Relaxed structures from a DFT study of the aqueous equilibrium [Co(H2O2)(O2)(H2O)4]⁺ + HO2⁻ ⇌ [Co(HO2)(H2O2)(O2)(H2O)3] + H2O; ligand, in any protonation state: peroxide

They can include metastable forms and fragments. Learned potentials proposed many of the starting structures.

A dissolved species (1 Co, 9 H and 9 O atoms, singlet), relaxed in B3LYP-D4 in a continuum of water:
19
pbc="F F F"
Co -0.058 -0.055 0.147
O 1.88 1.314 1.529
O 1.655 0.041 0.892
O -1.539 -2.232 0.976
O -0.435 -1.403 1.393
O 1.437 -0.799 -2.041
O 0.569 -1.359 -1.038
O 0.404 1.428 -1.104
O -0.765 1.314 1.425
O -1.894 -0.193 -0.634
H 2.204 1.879 0.804
H -1.107 -2.96 0.492
H 2.323 -0.872 -1.639
H 0.888 0.941 -1.809
H -0.367 1.837 -1.531
H -1.222 0.858 2.153
H 0.07 1.662 1.812
H -2.193 -1.043 -0.235
H -1.852 -0.358 -1.591

A dissolved species (1 Co, 9 H and 9 O atoms, singlet), relaxed in B3LYP-D4 in a continuum of water:
19
pbc="F F F"
Co -0.049 -0.173 0.161
O -0.92 -0.152 2.773
O -1.328 -0.599 1.464
O -1.864 0.908 -1.614
O -1.396 -0.367 -1.124
O 0.938 -2.346 -1.229
O 0.276 -2.011 0.008
O 1.393 -0.022 1.538
O -0.432 1.766 0.421
O 1.318 0.246 -1.232
H -1.284 0.75 2.83
H -1.349 1.04 -2.431
H 0.2 -2.561 -1.828
H 0.863 -0.054 2.367
H 1.922 -0.838 1.531
H 0.339 2.334 0.257
H -1.058 1.936 -0.32
H 0.966 0.793 -1.954
H 1.464 -0.65 -1.617

A dissolved species (1 Co, 9 H and 9 O atoms, singlet), relaxed in B3LYP-D4 in a continuum of water:
19
pbc="F F F"
Co 0.058 -0.228 0.054
O -1.097 0.006 2.536
O -1.375 -0.517 1.221
O -1.999 0.827 -1.44
O -1.134 -0.324 -1.383
O 1.006 -2.505 -1.184
O 0.235 -2.093 -0.036
O 1.362 -0.188 1.582
O -0.195 1.746 0.23
O 1.596 0.049 -1.19
H -1.384 0.936 2.478
H -2.772 0.555 -0.911
H 0.329 -2.665 -1.867
H 1.952 0.583 1.554
H 0.757 -0.039 2.343
H 0.551 2.269 -0.109
H -0.943 1.893 -0.394
H 1.329 0.569 -1.967
H 1.724 -0.872 -1.52

A dissolved species (1 Co, 9 H and 9 O atoms, singlet), relaxed in B3LYP-D4 in a continuum of water:
19
pbc="F F F"
Co -0.189 0.158 0.008
O -1.951 0.473 -0.555
O -2.346 -0.447 -1.592
O -0.858 -0.428 1.653
O 0.023 -1.404 2.242
O -0.245 1.942 0.563
O 0.791 2.248 1.514
O -0.226 -1.721 -0.676
O 1.684 -0.099 0.624
O 0.482 0.788 -1.783
H -1.026 -1.692 -1.249
H 1.857 0.755 1.079
H 0.374 2.052 2.374
H 0.491 1.761 -1.764
H -0.256 -2.242 1.829
H -2.094 0.012 -2.414
H 1.565 -0.748 1.352
H 1.406 0.528 -1.943
H 0.518 -1.938 -1.262

A dissolved species (1 Co, 9 H and 9 O atoms, singlet), relaxed in B3LYP-D4 in a continuum of water:
19
pbc="F F F"
Co -0.14 -0.149 -0.123
O -1.73 0.671 0.428
O -1.663 1.086 1.808
O -0.707 0.084 -1.891
O -0.655 1.468 -2.296
O -1.057 -1.785 -0.144
O -0.142 -2.894 -0.032
O 0.438 -0.506 1.755
O 0.772 1.628 -0.096
O 1.546 -1.013 -0.757
H -1.334 2.002 1.754
H -1.544 1.801 -2.076
H -0.054 -3.02 0.931
H -0.206 0.046 2.254
H 1.316 -0.143 1.959
H 1.739 1.557 -0.162
H 0.466 2.005 -0.952
H 1.635 -0.873 -1.715
H 1.321 -1.965 -0.645

A dissolved species (1 Co, 9 H and 9 O atoms, singlet), relaxed in B3LYP-D4 in a continuum of water:
19
pbc="F F F"
Co -0.167 0.16 -0.168
O -1.964 0.373 -0.651
O -2.613 -0.883 -0.921
O -0.642 -0.11 1.615
O -0.136 -1.369 2.096
O -0.224 2.015 0.098
O 0.876 2.479 0.902
O -0.149 -1.787 -0.549
O 1.759 0.062 0.37
O 0.324 0.487 -2.104
H -0.092 -2.173 0.351
H 2.387 -0.096 -0.354
H 0.521 2.451 1.809
H 0.382 1.449 -2.235
H 0.781 -1.164 2.354
H -3.072 -1.084 -0.085
H 1.912 0.986 0.674
H 1.193 0.14 -2.367
H -1.078 -1.935 -0.835

A dissolved species (1 Co, 9 H and 9 O atoms, singlet), relaxed in B3LYP-D4 in a continuum of water:
19
pbc="F F F"
Co -0.167 -0.175 -0.18
O -1.786 0.557 0.405
O -1.681 1.073 1.747
O -0.848 -0.071 -1.922
O -0.917 1.291 -2.39
O -0.968 -1.869 -0.081
O 0.019 -2.915 0.02
O 0.514 -0.382 1.688
O 0.612 1.661 -0.288
O 1.533 -0.974 -0.886
H -1.427 2.005 1.614
H -1.813 1.574 -2.13
H 0.152 -3.012 0.98
H -0.139 0.165 2.182
H 1.379 0.036 1.836
H 1.577 1.674 -0.4
H 0.233 1.97 -1.143
H 1.401 -1.922 -0.65
H 2.327 -0.687 -0.404

A dissolved species (1 Co, 9 H and 9 O atoms, singlet), relaxed in B3LYP-D4 in a continuum of water:
19
pbc="F F F"
Co -0.237 -0.083 -0.011
O -1.735 0.681 0.819
O -1.53 0.884 2.235
O -1.328 -0.118 -1.534
O -0.544 -0.087 -2.741
O -0.876 -1.758 0.523
O 0.155 -2.762 0.453
O 0.873 -0.048 1.655
O 0.426 1.761 -0.462
O 1.299 -0.865 -0.99
H -1.395 1.846 2.302
H -0.428 0.864 -2.917
H 0.575 -2.718 1.332
H 0.208 0.285 2.301
H 1.564 0.634 1.617
H 1.038 1.781 -1.217
H -0.319 2.332 -0.715
H 1.005 -0.819 -1.926
H 1.248 -1.811 -0.726

A dissolved species (1 Co, 9 H and 9 O atoms, quintet), relaxed in B3LYP-D4 in a continuum of water:
19
pbc="F F F"
Co 0.368 -0.295 0.221
O -0.195 0.367 -1.567
O -1.432 -0.244 -2.045
O 0.539 1.942 0.591
O -0.476 2.582 -0.213
O 0.012 0.889 2.858
O 0.418 -0.236 2.298
O 2.476 -0.228 -0.034
O 0.454 -2.4 0.056
O -1.793 -0.612 0.571
H -1.841 0.475 -2.557
H 0.138 1.846 1.511
H -0.572 1.865 -0.911
H 2.842 0.671 -0.033
H 2.83 -0.65 -0.833
H -0.409 -2.846 0.06
H 0.927 -2.757 -0.713
H -2.096 -0.469 -0.354
H -2.191 0.101 1.095

A dissolved species (1 Co, 9 H and 9 O atoms, quintet), relaxed in B3LYP-D4 in a continuum of water:
19
pbc="F F F"
Co 0.266 0.062 -0.253
O -0.855 0.665 1.615
O -2.208 0.955 1.203
O -1.596 -0.303 -0.96
O -2.029 -1.659 -0.62
O 2.713 0.073 -1.822
O 1.428 -0.198 -1.951
O 2.111 0.575 0.661
O -0.052 2.104 -0.897
O 0.407 -1.964 0.457
H -0.961 -0.087 2.228
H -2.199 0.504 0.292
H -2.135 -2.07 -1.496
H 2.672 0.452 -0.157
H 2.437 -0.067 1.311
H 0.743 2.661 -0.888
H -0.71 2.586 -0.369
H -0.512 -2.235 0.226
H 0.477 -2.055 1.421

A dissolved species (1 Co, 9 H and 9 O atoms, quintet), relaxed in B3LYP-D4 in a continuum of water:
19
pbc="F F F"
Co -0.292 0.405 -0.07
O -0.636 1.372 2.671
O -1.236 1.446 1.496
O -1.587 0.186 -2.572
O -1.51 1.093 -1.422
O 0.676 -1.56 2.162
O 0.981 -0.249 1.645
O 0.844 -0.573 -1.66
O 1.127 2.025 -0.17
O -1.275 -1.484 0.269
H -1.629 0.804 -3.321
H 1.549 -1.994 2.139
H 0.473 0.373 2.291
H 0.123 -0.512 -2.328
H 0.99 -1.523 -1.523
H 1.471 2.342 0.681
H 1.91 1.839 -0.713
H -1.273 -2.064 -0.508
H -0.705 -1.928 0.933

A dissolved species (1 Co, 7 H and 8 O atoms, quintet), relaxed in B3LYP-D4 in a continuum of water:
16
pbc="F F F"
Co -0.314 -0.313 0.048
O 1.145 -2.252 -1.557
O 0.207 -2.188 -0.634
O 2.62 0.552 -0.685
O 1.387 0.27 -1.378
O -2.759 0.855 -0.621
O -1.451 0.581 -1.218
O 1.068 0.189 1.48
O -1.899 -0.801 1.35
H 1.504 -0.703 -1.652
H 2.912 1.374 -1.119
H -2.716 1.81 -0.438
H 1.862 0.54 1.02
H 0.821 0.835 2.162
H -2.59 -0.217 0.967
H -1.798 -0.532 2.277

A dissolved species (1 Co, 9 H and 9 O atoms, quintet), relaxed in B3LYP-D4 in a continuum of water:
19
pbc="F F F"
Co -0.16 0.37 -0.049
O -0.844 1.291 2.667
O -1.236 1.458 1.415
O -1.945 -0.132 -2.206
O -1.335 0.984 -1.479
O 0.84 -1.56 2.135
O 0.954 -0.183 1.734
O 1.256 -0.767 -1.207
O 1.174 2.072 -0.189
O -1.38 -1.433 0.092
H -1.301 -0.317 -2.911
H 1.677 -1.7 2.614
H 0.333 0.327 2.375
H 1.503 -0.367 -2.057
H 0.958 -1.664 -1.424
H 1.313 2.392 -1.095
H 0.851 2.843 0.304
H -1.777 -1.348 -0.804
H -0.883 -2.266 0.084

A dissolved species (1 Co, 9 H and 9 O atoms, quintet), relaxed in B3LYP-D4 in a continuum of water:
19
pbc="F F F"
Co -0.214 0.406 -0.021
O -0.89 1.277 2.707
O -1.304 1.449 1.464
O -1.994 -0.049 -2.184
O -1.364 1.051 -1.451
O 0.848 -1.518 2.118
O 0.934 -0.135 1.734
O 1.183 -0.749 -1.185
O 1.102 2.146 -0.154
O -1.456 -1.385 0.109
H -1.349 -0.244 -2.886
H 1.69 -1.648 2.592
H 0.308 0.356 2.388
H 1.415 -0.352 -2.04
H 0.873 -1.645 -1.395
H 2.047 1.925 -0.113
H 0.994 2.625 -0.991
H -1.854 -1.286 -0.784
H -0.97 -2.224 0.09

A dissolved species (1 Co, 9 H and 9 O atoms, quintet), relaxed in B3LYP-D4 in a continuum of water:
19
pbc="F F F"
Co 0.024 0.422 -0.093
O -1.361 1.92 -0.441
O -1.655 2.131 -1.713
O -0.431 0.187 1.822
O 0.652 -0.435 2.575
O -1.7 -1.088 -0.384
O -2.236 -1.406 0.919
O 0.189 0.353 -2.228
O 1.48 -1.18 0.128
O 1.667 1.756 0.101
H 0.177 -1.017 3.193
H -1.311 -1.936 -0.67
H -1.589 -0.873 1.49
H -0.073 -0.483 -2.643
H -0.56 0.992 -2.392
H 1.42 -1.264 1.106
H 1.178 -2.031 -0.227
H 2.532 1.378 -0.128
H 1.597 2.575 -0.416

A dissolved species (1 Co, 9 H and 9 O atoms, quintet), relaxed in B3LYP-D4 in a continuum of water:
19
pbc="F F F"
Co 0.155 -0.337 -0.068
O -1.572 0.538 -1.256
O -2.835 0.544 -0.554
O 1.316 0.337 -1.478
O 2.456 1.084 -0.941
O -0.394 -2.027 -1.214
O -1.308 -1.807 -2.142
O 1.528 -1.492 1.095
O 0.737 1.443 1.088
O -1.371 -0.664 1.379
H -1.211 -0.257 2.245
H 1.552 1.628 0.567
H -1.638 -0.332 -1.8
H -3.088 1.483 -0.605
H 2.153 -2.021 0.574
H 2.564 1.796 -1.595
H 1.039 1.269 1.993
H 2.08 -0.969 1.7
H -2.164 -0.218 1.012

A dissolved species (1 Co, 9 H and 9 O atoms, quintet), relaxed in B3LYP-D4 in a continuum of water:
19
pbc="F F F"
Co 0.377 -0.064 0.06
O 2.907 -0.525 -1.199
O 2.124 0.501 -0.912
O -2.54 -1.017 0.349
O -1.447 -0.775 1.264
O -0.878 -0.329 -1.473
O -1.167 0.905 -2.195
O -0.247 2.011 0.059
O 1.12 -2.067 0.026
O 1.231 0.235 1.974
H -2.08 -0.739 -0.514
H -1.773 -0.027 1.798
H -2.122 0.837 -2.367
H 0.483 2.646 -0.019
H -0.691 2.008 -0.82
H 1.929 -1.846 -0.506
H 0.604 -2.689 -0.509
H 1.354 1.155 2.259
H 0.817 -0.221 2.725

A dissolved species (1 Co, 7 H and 8 O atoms, quintet), relaxed in B3LYP-D4 in a continuum of water:
16
pbc="F F F"
Co -0.036 0.011 0.589
O -0.297 -1.831 -1.959
O -1.038 -0.783 -1.303
O -2.381 -1.745 0.598
O -1.562 -1.102 1.408
O 1.036 2.179 2
O 0.339 0.916 2.248
O 1.47 -1.263 -0.021
O -0.185 1.845 -0.411
H 2.355 -0.88 -0.136
H 0.216 1.928 -1.291
H -0.31 -1.538 -2.888
H -1.73 -1.302 -0.759
H 0.593 2.784 2.62
H 1.207 -1.644 -0.888
H 0.323 2.427 0.194

A dissolved species (1 Co, 9 H and 9 O atoms, quintet), relaxed in B3LYP-D4 in a continuum of water:
19
pbc="F F F"
Co -0.1 -0.254 0.175
O -1.975 -1.109 -1.927
O -1.532 -1.496 -0.744
O -1.311 2.066 -1.471
O -0.497 0.89 -1.66
O 0.106 -1.331 1.777
O 0.592 -2.677 1.455
O -1.525 1.092 1.097
O 1.456 1.199 0.532
O 1.386 -1.508 -0.846
H -0.772 2.754 -1.901
H -1.169 0.197 -2.022
H 1.257 -2.829 2.148
H -1.201 1.523 1.904
H -1.63 1.808 0.439
H 1.132 2.064 0.832
H 2.113 0.929 1.194
H 2.277 -1.123 -0.839
H 1.393 -2.197 -0.143

A dissolved species with 12 outer waters (1 Co, 33 H and 21 O atoms, quintet), relaxed in B3LYP-D4 in a continuum of water:
55
pbc="F F F"
Co 0.72 0.976 -0.123
O -0.55 2.619 -0.086
O -0.772 3.148 -1.277
O 1.013 0.835 1.847
O 2.277 0.215 2.2
O -1.085 -0.409 0.365
O -0.951 -0.798 1.749
O 0.096 0.798 -2.183
O 1.959 -0.81 -0.317
O 2.397 2.117 -0.754
H 2.04 -0.37 2.978
H -0.831 -1.248 -0.118
H -0.137 -0.24 1.996
H -0.728 0.25 -2.281
H -0.233 1.731 -2.237
H 2.296 -0.84 0.602
H 1.362 -1.585 -0.422
H 3.141 2.06 -0.104
H 2.72 1.728 -1.599
O -2.53 1.024 3.267
H -2.15 0.269 2.774
H -1.728 1.529 3.543
O -0.13 2.359 3.748
H 0.289 2.178 4.602
H 0.381 1.821 3.086
O -0.104 -2.549 -0.861
H -0.274 -3.435 -0.507
H -0.025 -2.642 -1.849
O -3.097 2.53 1.006
H -2.173 2.682 0.713
H -2.994 1.994 1.829
O -4.009 1.186 -1.19
H -4.857 0.775 -0.962
H -3.7 1.628 -0.356
O 2.659 0.907 -3.239
H 3.111 0.051 -3.218
H 1.718 0.701 -3.046
O 4.194 1.93 1.278
H 3.616 1.285 1.748
H 5.008 1.443 1.081
O -1.494 -1.175 -4.936
H -1.942 -0.864 -4.114
H -2.167 -1.677 -5.42
O -2.281 -0.484 -2.419
H -2.283 -1.314 -1.917
H -2.933 0.109 -1.956
O 0.325 -3.199 2.391
H 0.951 -3.451 1.695
H -0.188 -2.455 2.006
O 0.311 -2.692 -3.515
H -0.337 -2.213 -4.089
H 0.344 -3.595 -3.865
O 1.631 -1.495 4.131
H 1.166 -2.174 3.582
H 0.958 -1.164 4.746
